Relaxed structures: Fm-3m Ir(111) on R-3m Ti5Al2C3(0001)

4 cells of Ir(111) on 3 of Ti5Al2C3(0001), with [1-10] along [10-10]; the film is strained by −2.2% and −2.2% in the plane and +1.3% along its normal. The learned potential PET-MAD placed the film on the substrate, for up to three pairs of terminations. DFT then relaxed up to 6 Å on each side of the interface, with the rest of the substrate held and the rest of the film rigid, and the same atoms of each slab alone.

The interface (Al6C9Ir24Ti15), relaxed in r2SCAN+rVV10:
54
Lattice="0 5.3017 0 -4.5914 -2.6509 0 0 0 40.32" pbc="T T F"
Al -4.586 0.882 6.528
Al -1.525 0.882 6.528
Al -3.055 3.533 6.528
Ti -3.06 0 8.758
Ti -4.59 2.65 8.758
Ti -1.53 2.65 8.758
C -4.59 -0.885 9.919
C -3.06 1.766 9.919
C -1.53 4.417 9.919
Ti -4.591 0.883 11.062
Ti -1.53 0.883 11.062
Ti -3.06 3.534 11.062
Al -3.061 0 13.311
Al 0 0 13.311
Al -1.53 2.651 13.311
Ti -3.061 -1.767 15.594
Ti -1.53 0.884 15.594
Ti 0 3.534 15.594
C -1.535 -0.881 16.674
C -3.064 1.767 16.673
C -0.002 1.769 16.676
Ti -3.068 -0.002 17.959
Ti -4.591 2.649 17.976
Ti -1.532 2.656 17.978
C -1.525 0.888 19.226
C -3.06 3.519 19.262
C -0.014 3.546 19.26
Ti -4.571 -0.871 20.366
Ti -1.574 -0.834 20.357
Ti -3.046 1.707 20.364
Ir -3.364 -0.168 22.513
Ir -1.113 1.121 22.645
Ir -3.418 2.511 22.71
Ir -1.082 3.763 22.717
Ir -2.62 -1.498 24.923
Ir -0.343 -0.195 24.921
Ir -2.634 1.156 24.928
Ir -0.318 2.441 24.929
Ir -4.154 -1.51 27.164
Ir -1.859 -0.18 27.163
Ir -4.156 1.142 27.151
Ir -1.859 2.471 27.15
Ir -3.39 -0.181 29.396
Ir -1.094 1.144 29.396
Ir -3.39 2.47 29.396
Ir -1.094 3.795 29.396
Ir -2.621 -1.509 31.619
Ir -0.326 -0.183 31.619
Ir -2.621 1.142 31.619
Ir -0.326 2.467 31.619
Ir -4.15 -1.509 33.816
Ir -1.855 -0.184 33.816
Ir -4.15 1.142 33.816
Ir -1.855 2.467 33.816

The strained slab of Fm-3m Ir(111) alone (Ir24), relaxed in r2SCAN+rVV10:
24
Lattice="0 5.3017 0 -4.5914 -2.6509 0 0 0 25.6" pbc="T T F"
Ir -3.394 -0.201 7.255
Ir -1.098 1.124 7.255
Ir -3.394 2.45 7.255
Ir -1.098 3.775 7.254
Ir -2.62 -1.51 9.451
Ir -0.325 -0.184 9.451
Ir -2.62 1.141 9.451
Ir -0.325 2.467 9.451
Ir -4.147 -1.503 11.681
Ir -1.851 -0.178 11.681
Ir -4.147 1.148 11.681
Ir -1.851 2.473 11.681
Ir -3.389 -0.187 13.927
Ir -1.094 1.139 13.927
Ir -3.389 2.464 13.927
Ir -1.094 3.79 13.927
Ir -2.621 1.136 16.15
Ir -0.325 2.462 16.15
Ir -2.621 3.787 16.15
Ir -0.325 5.113 16.15
Ir -4.15 -1.515 18.346
Ir -1.854 -0.189 18.346
Ir -4.15 1.136 18.346
Ir -1.854 2.461 18.346

The interface (Al6C9Ir24Ti15), relaxed in r2SCAN+rVV10:
54
Lattice="0 5.3017 0 -4.5914 -2.6509 0 0 0 40.32" pbc="T T F"
Ti -1.532 -0.883 6.596
Ti -3.062 1.768 6.596
Ti -0.001 1.768 6.596
C -3.061 0 7.641
C 0 0 7.641
C -1.531 2.651 7.641
Ti -3.063 -1.766 8.96
Ti -1.532 0.885 8.96
Ti -0.002 3.536 8.96
C -4.59 -0.883 10.24
C -1.53 -0.883 10.24
C -3.06 1.767 10.24
Ti -3.061 0 11.315
Ti 0 0 11.315
Ti -1.53 2.651 11.315
Al -3.061 -1.767 13.598
Al -1.53 0.884 13.598
Al 0 3.534 13.598
Ti -3.066 -0.01 15.862
Ti -1.531 2.641 15.869
Ti -0.001 5.297 15.862
C -4.586 -0.898 17.013
C -3.061 1.772 17.006
C -1.542 4.4 17.004
Ti -4.586 0.892 18.134
Ti -1.546 0.855 18.134
Ti -3.068 3.53 18.182
Al -0.21 -0.113 20.439
Al -3.086 0.231 20.444
Al -1.186 2.429 20.42
Ir -4.13 -1.132 22.306
Ir -1.816 0.201 22.604
Ir -4.128 1.512 22.624
Ir -1.853 2.877 22.695
Ir -3.364 0.182 24.845
Ir -1.063 1.524 24.833
Ir -3.39 2.84 24.862
Ir -1.072 4.172 24.87
Ir -2.604 -1.134 27.08
Ir -0.311 0.203 27.1
Ir -2.598 1.523 27.078
Ir -0.3 2.852 27.078
Ir -4.13 -1.124 29.324
Ir -1.835 0.201 29.324
Ir -4.13 1.527 29.324
Ir -1.835 2.852 29.324
Ir -3.362 0.199 31.547
Ir -1.066 1.524 31.547
Ir -3.362 2.85 31.547
Ir -1.066 4.175 31.547
Ir -2.595 -1.127 33.743
Ir -0.3 0.198 33.743
Ir -2.595 1.524 33.743
Ir -0.3 2.849 33.743
